Relaxed crystal structures

W3Si4 (I4/mmm), relaxed in revTPSS:
{"group": "I4/mmm", "cell": {"a": 3.166, "c": 18.99}, "sites": [["W", "2a", 0, 0, 0], ["W", "4e", 0, 0, 0.2947], ["Si", "4e", 0, 0, 0.1403], ["Si", "4e", 0, 0, 0.431]]}

WSi2 (I4/mmm), relaxed in revTPSS:
{"group": "I4/mmm", "cell": {"a": 3.194, "c": 7.812}, "sites": [["W", "2a", 0, 0, 0], ["Si", "4e", 0, 0, 0.3341]]}

W3Al8 (C2/m), relaxed in r2SCAN:
{"group": "C2/m", "cell": {"a": 9.111, "b": 3.659, "c": 10.019, "beta": 101}, "sites": [["W", "2a", 0, 0, 0], ["W", "4i", 0.0947, 0, 0.6575], ["Al", "4i", 0.1859, 0, 0.2765], ["Al", "4i", 0.2722, 0, 0.91], ["Al", "4i", 0.367, 0, 0.5429], ["Al", "4i", 0.4609, 0, 0.1802]]}

W3Al8 (C2/m), no spin, relaxed in r2SCAN:
{"group": "C2/m", "cell": {"a": 9.297, "b": 3.506, "c": 10.671, "beta": 106.62}, "sites": [["W", "2a", 0, 0, 0], ["Al", "4i", 0.0932, 0, 0.6288], ["Al", "4i", 0.1797, 0, 0.2667], ["Al", "4i", 0.2694, 0, 0.9132], ["W", "4i", 0.3631, 0, 0.5536], ["Al", "4i", 0.463, 0, 0.1826]]}

Ta5W2 (I4/mmm), relaxed in r2SCAN:
{"group": "I4/mmm", "cell": {"a": 3.248, "c": 23.017}, "sites": [["Ta", "2a", 0, 0, 0], ["Ta", "4e", 0, 0, 0.4252], ["W", "4e", 0, 0, 0.1434], ["Ta", "4e", 0, 0, 0.2879]]}
